Relaxed structures: amorphous Al45Ti29Hf17Zr9 oxide

A learned potential made each cell by melting and quenching, and DFT then relaxed it at 0 K.

A cell of the glass, with its volume free (Al16Hf6O62Ti10Zr3), relaxed in r2SCAN+rVV10:
97
Lattice="10.4188 0 0 0 10.4188 0 0 0 10.4188" pbc="T T T"
Ti 9.906 2.94 0.234
O 9.018 4.412 0.181
O 4.583 9.78 0.236
Hf 2.791 0.118 0.406
Al 4.917 3.211 0.472
O 5.547 4.827 0.789
O 6.778 7.581 0.915
Hf 8.56 8.832 0.916
Ti 2.212 4.876 1.043
O 5.808 1.816 1.098
O 6.943 10.064 1.068
Al 9.394 5.849 1.233
O 3.548 3.581 1.729
Al 6.369 6.044 1.652
O 0.538 5.209 1.805
O 10.055 2.451 1.988
O 1.843 9.472 1.968
O 9.842 7.572 2.051
O 9.573 10.023 2.227
O 3.038 1.066 2.27
O 7.98 5.676 2.336
Al 5.996 0.59 2.37
O 2.63 5.75 2.796
Ti 0.39 8.792 3.032
O 5.478 6.586 3.107
O 4.805 9.68 3.123
O 7.518 1.02 3.277
Ti 3.397 2.591 3.35
Zr 9.512 1.295 3.445
O 5.215 1.901 3.539
Ti 3.008 10.078 3.599
Ti 1.068 4.89 3.718
Al 4.127 5.656 3.672
O 1.656 3.209 3.778
O 9.792 4.622 4.032
Al 8.139 5.069 3.969
O 2.106 8.385 4.046
O 7.368 8.425 4.057
O 6.991 3.832 4.199
O 0.36 0.019 4.454
Hf 5.497 8.303 4.54
Ti 6.699 2.163 4.623
O 3.992 4.142 4.595
O 10.112 8.064 4.709
O 3.108 1.152 4.751
O 4.096 6.684 5.146
Al 8.473 7.747 5.168
O 8.702 1.926 5.359
O 6.012 0.007 5.469
O 1.594 5.742 5.467
O 8.034 6.076 5.457
O 3.78 9.271 5.638
Ti 2.64 7.839 5.768
Al 10.38 9.472 5.956
O 5.89 2.361 6.284
Hf 4.303 0.979 6.472
Zr 3.457 4.863 6.484
O 9.762 4.232 6.589
O 6.024 8.012 6.562
O 8.719 8.782 6.645
O 1.354 8.681 6.79
Al 0.651 5.333 6.927
Ti 8.944 2.602 7.074
Al 8.413 5.366 7.084
Hf 6.933 9.833 7.119
O 0.032 0.17 7.357
O 3.882 2.971 7.399
O 5.272 5.174 7.392
O 2.997 6.76 7.444
O 7.588 3.826 7.499
O 2.638 0.768 7.58
O 9.944 6.486 7.634
Al 5.799 3.47 7.686
O 1.838 4.322 7.686
Al 5.805 6.802 7.833
O 8.046 1.007 7.936
O 5.439 0.344 8.107
O 7.51 6.5 8.138
Al 1.547 9.918 8.136
O 10.219 2.466 8.496
Ti 8.915 7.705 8.64
Hf 2.119 2.5 8.693
Al 9.711 0.663 8.938
Al 3.122 7.327 9.128
O 7.126 8.993 9.092
O 4.9 7.444 9.206
O 5.885 2.867 9.322
O 2.365 8.899 9.351
O 9.548 9.33 9.549
O 1.137 0.708 9.633
Zr 6.677 1.045 9.827
O 3.48 2.005 10.08
O 8.704 1.426 10.286
O 2.622 6.081 10.252
O 9.085 6.992 10.255
Al 5.789 8.579 10.282
O 1.335 3.536 10.367

A cell of the glass, with its volume free (Al16Hf6O64Ti11Zr3), relaxed in r2SCAN+rVV10:
100
Lattice="10.454 0 0 0 10.454 0 0 0 10.454" pbc="T T T"
O 6.394 7.837 0
O 0.977 1.693 0.233
O 0.049 9.337 0.34
Ti 1.567 10.39 0.348
O 8.982 2.649 0.359
O 6.45 3.469 0.483
O 3.528 0.595 0.562
O 3.999 3.89 0.58
O 3.315 6.69 0.678
Al 5.039 7.213 0.904
Al 7.254 9.096 0.897
O 9.821 5.917 0.952
Al 9.897 7.759 1.063
Hf 7.029 1.824 1.459
O 1.427 4.202 1.536
O 5.684 5.841 1.698
O 6.296 10.319 1.763
Hf 0.073 2.547 1.886
O 4.454 8.577 1.864
Ti 5.411 4.175 1.957
Al 2.734 7.766 2.003
O 8.45 8.343 1.96
O 2.174 9.483 1.993
Ti 4.367 0.021 2.09
O 0.924 7.23 2.223
O 5.062 1.897 2.432
Al 0.415 5.405 2.422
O 8.735 1.497 2.532
O 6.979 3.499 2.856
O 9.763 4.098 2.946
O 0.754 1.143 3.078
O 4.117 4.129 3.45
O 3.347 0.597 3.62
O 3.15 7.018 3.562
Al 8.069 7.834 3.621
Al 1.717 10.192 3.621
Al 3.883 2.347 3.827
O 0.052 9.308 3.789
O 6.658 6.925 3.876
O 1.352 5.396 4.058
Hf 9.254 0.396 4.16
O 9.456 6.903 4.215
Hf 8.394 3.52 4.338
Ti 0.876 7.583 4.329
Ti 3.328 5.499 4.441
O 7.864 9.375 4.485
O 7.447 1.695 4.761
O 2.317 2.799 4.795
O 2.09 8.921 4.892
O 9.887 2.24 5.101
O 4.617 2.15 5.485
Al 6.127 7.068 5.491
Ti 1.099 4.05 5.629
O 9.807 4.699 5.636
O 4.723 5.971 5.686
O 7.284 4.08 5.893
O 5.762 8.768 5.993
Ti 6.339 2.171 6.121
Al 9.377 6.39 6.07
O 0.538 7.246 6.1
O 9.047 0.097 6.234
O 2.511 5.133 6.244
O 1.21 0.491 6.304
Al 7.409 9.579 6.261
O 7.721 7.057 6.392
Hf 2.838 1.715 6.567
Ti 10.096 1.432 6.85
Zr 1.601 8.972 7.045
O 6.606 0.602 7.066
O 1.181 2.858 7.127
O 3.582 10.314 7.14
Al 3.859 6.066 7.298
O 3.138 7.7 7.345
Al 4.628 8.732 7.357
Al 7.796 4.191 7.644
O 6.379 2.977 7.773
O 9.035 2.905 7.869
O 9.046 5.692 7.907
O 5.389 7.076 7.883
O 0.008 8.76 8.024
O 7.752 9.14 8.048
O 3.663 2.169 8.394
Zr 7.284 7.032 8.581
O 10.005 0.769 8.672
O 3.75 4.949 8.685
Al 6.73 0.069 8.823
O 6.802 5.069 8.891
O 5.189 9.555 8.863
Ti 3.988 0.488 9.154
Al 9.369 9.449 9.187
O 2.248 9.964 9.2
Zr 5.246 3.518 9.333
Ti 10.052 2.53 9.412
O 0.557 4.173 9.509
Ti 10.135 5.9 9.524
O 1.268 6.578 9.528
O 5.757 1.339 9.75
O 8.992 7.624 9.837
O 7.94 10.273 10.203
Hf 2.445 4.978 10.31

A cell of the glass, with its volume free (Al16Hf6O64Ti10Zr4), relaxed in r2SCAN+rVV10:
100
Lattice="10.4356 0 0 0 10.4356 0 0 0 10.4356" pbc="T T T"
O 2.314 2.394 0.113
Ti 9.498 4.488 0.124
O 3.439 6.092 0.145
O 9.763 2.598 0.209
O 1.24 10.376 0.194
O 9.185 6.516 0.782
O 1.434 7.635 0.915
Zr 7.946 1.42 1.009
O 6.043 2.344 1.026
O 4.54 9.389 0.987
Al 5.129 0.688 1.24
O 7.179 7.911 1.189
O 7.788 4.436 1.261
Al 1.101 9.279 1.561
Ti 5.82 4.098 1.667
Al 7.58 6.245 1.653
O 9.711 9.241 1.652
O 6.702 0.045 1.792
Al 2.888 2.608 1.818
Al 3.664 5.863 1.866
O 5.718 5.983 1.87
Ti 0.463 6.332 1.872
O 3.979 4.028 1.984
O 10.102 4.609 2.289
O 3.926 1.275 2.401
Zr 5.59 8.416 2.446
O 8.749 2.176 2.657
O 2.035 5.562 2.738
O 1.55 2.617 2.866
Al 8.49 4.043 3.031
O 3.839 7.296 2.959
O 1.929 9.836 3
O 0.239 7.537 3.16
O 8.185 5.975 3.321
O 6.661 3.619 3.409
Ti 9.23 8.821 3.459
Al 3.443 0.06 3.652
O 7.411 8.538 3.802
O 9.836 0.054 3.869
Hf 0.915 4.083 3.971
O 5.007 9.671 4.013
Al 9.263 1.695 4.392
Ti 2.468 6.996 4.364
O 9.422 3.557 4.55
O 6 6.144 4.768
O 7.601 1.257 4.94
Ti 7.591 6.807 4.947
O 2.764 0.758 5.132
Ti 6.431 2.803 5.137
O 1.026 5.919 5.067
O 9.669 8.409 5.245
O 2.323 8.509 5.176
Hf 0.978 10.062 5.188
O 2.212 3.701 5.476
O 4.787 3.756 5.502
O 0.225 1.512 5.646
O 3.406 6.106 5.689
Hf 6.472 10.072 5.764
O 5.342 1.332 5.865
Al 5.005 5.442 6.008
O 6.993 8.093 6.225
Zr 3.53 2.327 6.269
O 7.215 3.861 6.311
O 8.708 6.114 6.342
Ti 1.809 5.282 6.699
O 0.248 4.163 7.043
O 0.629 9.474 7.082
Al 0.41 2.345 7.217
Ti 8.813 4.4 7.174
Zr 9.628 7.912 7.243
O 8.059 10.308 7.159
O 9.026 2.49 7.398
O 5.601 5.987 7.563
O 0.751 6.593 7.612
O 5.476 9.436 7.586
O 2.096 2.574 7.755
Al 6.284 7.704 7.865
O 4.53 2.706 8.151
O 2.998 5.495 8.214
O 2.853 0.282 8.427
Ti 8.579 1.016 8.387
O 0.211 1.069 8.63
O 7.952 7.812 8.608
Al 1.289 9.776 8.756
Al 3.198 1.895 9.044
O 8.699 4.775 8.957
O 2.589 8.446 8.996
Al 4.64 5.8 9.19
O 10.433 8.389 9.236
O 7.298 1.999 9.331
O 5.226 7.569 9.345
Hf 4.303 9.424 9.253
Al 5.697 2.678 9.492
Hf 1.77 6.696 9.461
O 4.679 1.064 9.971
O 5.486 4.378 10.046
O 8.603 0.005 10.059
Al 0.719 1.589 10.3
O 0.713 5.19 10.407
Hf 8.731 8.448 10.376

A cell of the glass, with its volume free (Al16Hf6O62Ti10Zr3), relaxed in r2SCAN+rVV10:
97
Lattice="10.2777 0 0 0 10.2777 0 0 0 10.2777" pbc="T T T"
O 7.139 1.367 0.017
O 3.608 6.981 0.008
O 6.767 6.522 0.125
O 8.911 4.832 0.347
Al 10.01 6.262 0.326
Al 0.471 9.839 0.295
Hf 2.712 5.144 0.403
Al 3.029 8.6 0.451
Ti 5.483 2.726 0.622
O 4.959 4.489 0.688
Al 7.139 4.872 0.706
O 9.704 2.247 0.906
O 2.194 3.065 0.887
O 1.668 0.669 1.038
O 1.328 8.487 1.057
O 9.306 10.013 1.307
Hf 5.211 6.858 1.372
O 1.026 5.523 1.528
O 7.149 3.134 1.648
O 9.29 7.35 1.625
Ti 8.015 1.066 1.699
O 4.32 8.762 1.668
O 4.464 1.846 1.833
Ti 0.918 2.191 1.965
O 3.699 5.901 2.317
O 6.617 0.183 2.374
O 6.844 5.414 2.417
Ti 0.09 8.713 2.849
O 6.216 7.752 2.949
Hf 8.118 6.877 3.15
Al 7.732 3.741 3.241
Al 0.515 5.222 3.157
Ti 5.375 9.428 3.172
O 0.703 3.425 3.266
O 0.511 0.664 3.427
O 8.43 2.023 3.369
O 9.031 4.954 3.531
Al 4.218 1.975 3.638
O 0.178 6.923 3.717
O 8.786 8.882 3.779
O 4.41 3.784 3.913
O 3.898 0.045 4.003
Ti 3.788 5.571 4.09
O 1.501 8.86 4.117
O 2.524 1.987 4.177
O 1.95 5.147 4.4
Al 2.095 0.235 4.516
Al 9.562 1.376 4.522
O 3.457 7.284 4.798
O 5.474 1.866 4.917
Al 1.637 3.331 4.926
O 6.181 9.518 4.924
O 7.27 3.933 4.952
O 8.051 6.833 5.202
Al 5.551 3.657 5.351
O 5.143 5.559 5.444
Hf 1.387 7.203 5.372
O 0.142 2.522 5.594
Ti 8.56 5.185 5.769
Zr 7.942 8.952 5.825
O 9.128 0.399 5.906
Al 5.155 0.406 5.983
O 0.103 5.388 6.118
O 1.686 0.204 6.333
O 2.448 3.548 6.51
O 10.245 8.073 6.497
Zr 4.554 7.173 6.665
O 4.11 9.161 6.771
O 6.541 7.849 6.938
O 3.981 1.31 7.009
O 5.269 3.596 7.12
O 2.478 6.58 7.05
O 6.493 0.499 7.199
Hf 0.226 1.384 7.324
O 7.825 5.057 7.381
Al 2.99 10.272 7.627
Al 3.71 2.912 7.715
Zr 1.412 4.923 7.73
O 8.313 9.081 7.938
Al 6.232 4.683 8.061
Al 9.903 8.347 8.164
O 0.009 3.36 8.257
O 5.46 6.219 8.291
O 8.834 1.314 8.47
O 2 1.632 8.556
Ti 7.247 0.195 8.714
Ti 7.097 7.532 8.753
O 0.467 9.724 8.836
O 3.028 4.235 8.851
O 9.136 7.17 9.216
O 4.474 2.172 9.43
O 6.861 3.813 9.467
O 1.131 5.899 9.469
O 6.392 8.976 9.529
O 3.177 9.857 9.456
Hf 8.814 3.061 9.562
Ti 2.872 1.499 10.12

A cell of the glass, with its volume free (Al16Hf6O64Ti11Zr3), relaxed in r2SCAN+rVV10:
100
Lattice="10.2488 0 0 0 10.2488 0 0 0 10.2488" pbc="T T T"
O 9.297 1.86 0.085
Hf 3.96 0.675 0.286
O 8.003 4.688 0.271
O 8.683 7.07 0.289
Al 5.649 3.994 0.659
O 7.934 9.519 0.664
O 2.822 6.152 0.917
O 0.347 9.59 0.883
Ti 8.203 2.88 1.108
O 3.071 9.041 1.097
O 2.188 1.377 1.157
Al 2.599 3.083 1.206
Al 9.376 5.507 1.246
Al 4.469 7.095 1.156
O 5.44 5.634 1.443
O 5.89 8.296 1.428
O 4.375 2.818 1.45
O 0.359 6.733 1.931
Zr 9.098 8.183 1.925
O 9.395 3.964 2.135
Al 6.632 9.81 2.081
Al 1.084 0.395 2.219
O 7.458 1.3 2.245
O 4.93 0.277 2.25
O 6.664 3.75 2.292
O 1.741 4.039 2.352
Al 6.65 5.515 2.693
O 8.206 6.39 2.748
O 0.01 1.639 2.774
Zr 2.016 6.047 2.925
O 3.78 7.339 2.871
Al 3.769 9.194 3.002
Hf 5.646 2.17 3.287
O 7.692 8.915 3.301
O 10.122 9.495 3.288
O 2.382 0.019 3.456
Al 0.234 3.34 3.452
Hf 8.696 0.714 3.938
O 6.07 6.57 3.995
O 1.729 7.676 4.188
O 0.464 5.055 4.302
O 6.582 0.688 4.373
Al 7.665 7.287 4.531
O 4.069 1.931 4.574
O 3.239 5.392 4.611
O 4.622 8.904 4.571
O 9.078 2.58 4.655
O 1.567 2.839 4.667
O 6.26 3.429 4.747
Al 2.361 1.23 4.799
Ti 4.478 6.848 4.947
Ti 0.674 8.801 4.941
O 9.372 7.737 5.25
O 8.009 5.561 5.43
O 0.804 0.508 5.493
Al 5.884 9.744 5.487
Ti 2.008 4.344 5.716
O 8.712 0.109 5.935
Ti 9.795 5.634 5.939
O 6.924 8.331 5.906
Ti 6.711 4.221 6.246
O 5.375 5.561 6.173
Al 4.321 1.963 6.373
O 1.385 6.039 6.373
O 2.976 0.794 6.486
Hf 9.454 2.094 6.583
O 10.246 4.004 6.663
O 4.006 7.474 6.713
O 1.478 8.62 6.675
O 5.518 0.612 6.795
O 2.964 3.31 6.859
Hf 8.506 8.668 7.219
O 7.74 2.714 7.278
O 5.335 3.156 7.261
Al 2.365 7.137 7.305
Ti 1.537 0.142 7.389
O 9.345 6.739 7.574
O 0.425 1.414 8.026
O 7.116 5.264 8.029
Zr 5.262 6.251 8.148
O 3.12 5.55 8.17
O 7.935 0.183 8.393
Hf 6.312 1.618 8.434
Al 3.747 3.658 8.492
O 7.163 7.772 8.591
O 10.201 9.246 8.635
O 4.23 1.961 9.019
Ti 8.459 5.991 9.039
O 1.783 7.372 9.003
O 2.575 10.074 9.048
O 4.985 4.614 9.392
Ti 9.207 0.172 9.72
Ti 1.902 5.519 9.714
O 4.804 7.522 9.652
O 5.655 10.205 9.696
O 2.442 3.722 9.809
O 0.1 5.311 9.851
Al 6.308 8.581 9.943
Ti 1.714 8.845 10.026
O 6.65 2.605 10.205

A cell of the glass, with its volume free (Al16Hf6O62Ti10Zr3), relaxed in r2SCAN+rVV10:
97
Lattice="10.1871 0 0 0 10.1871 0 0 0 10.1871" pbc="T T T"
O 2.629 5.233 0.111
O 1.15 8.705 0.092
Al 4.214 1.488 0.244
O 6.406 3.027 0.407
Al 2.948 8.671 0.45
Al 2.197 3.632 0.54
O 9.934 6.425 0.569
O 10.044 1.398 0.942
Ti 6.009 7.22 0.948
O 7.33 0.52 1.337
O 2.96 2.289 1.338
O 7.257 5.528 1.324
O 4.68 8.61 1.478
Al 9.11 0.019 1.572
O 0.678 3.762 1.591
Al 0.704 7.569 1.577
O 2.463 7.638 1.818
O 7.154 8.153 1.944
O 4.918 1.107 1.983
Ti 6.513 2.45 2.126
Zr 9.225 5.077 2.054
O 5.055 6.321 2.345
O 9.98 8.873 2.373
O 8.171 3.19 2.635
Ti 0.528 2.257 2.776
Hf 6.102 9.645 2.837
O 0.455 6.316 2.943
Al 3.825 7.495 2.911
Al 3.313 1.669 3.01
O 5.54 3.659 2.976
Al 6.231 5.281 3.145
O 1.639 0.872 3.164
O 9.254 0.923 3.197
O 2.724 3.211 3.723
O 7.876 5.872 3.671
O 6.659 1.299 3.901
O 4.973 8.418 4.002
Al 8.374 2.146 4.297
O 3.263 6.469 4.339
O 2.013 8.621 4.278
Hf 0.155 9.64 4.274
O 10.013 3.01 4.376
O 4.05 0.719 4.466
Al 1.326 6.893 4.457
O 7.609 9.018 4.484
Al 8.26 7.315 4.642
O 5.479 5.36 4.939
Hf 3.347 4.477 5.048
O 9.924 7.74 5.005
Al 5.421 1.684 5.238
O 1.377 5.313 5.349
O 7.347 3.2 5.46
Al 2.895 9.83 5.511
O 8.957 0.74 5.659
Hf 4.924 7.319 5.695
O 1.253 0.207 5.807
O 4.481 2.979 5.923
O 7.171 6.933 5.995
Al 7.472 9.863 6.139
Ti 7.037 4.892 6.201
O 8.829 5.143 6.182
Ti 0.238 4.236 6.315
O 1.467 2.739 6.47
O 3.428 8.406 6.525
O 6.496 1.134 6.563
Al 0.234 1.369 6.635
O 5.874 8.932 6.727
O 3.537 0.673 7.1
O 3.275 4.747 7.185
Al 7.544 2.403 7.281
O 9.328 2.727 7.261
O 5.361 6.515 7.527
Zr 3.184 2.637 7.639
O 8.103 9.177 7.726
O 6.814 3.956 7.857
Ti 6.98 7.611 7.886
O 0.536 4.852 8.034
O 0.041 7.502 8.13
Hf 4.351 9.394 8.215
O 0.31 0.615 8.277
O 7.846 6.237 8.735
Hf 3.775 5.783 8.846
O 7.956 1.548 8.872
Ti 9.702 5.99 8.957
Ti 10.165 9.13 8.952
O 1.613 2.819 9.229
O 3.494 7.753 9.185
O 5.532 0.657 9.307
O 4.152 2.917 9.307
Zr 9.884 2.46 9.442
O 6.178 8.39 9.411
Ti 7.206 0.064 9.58
Ti 6.942 4.535 9.801
O 3.295 0.035 9.879
O 5.464 5.681 9.918
O 8.859 4.2 9.986
O 8.829 9.311 10.185
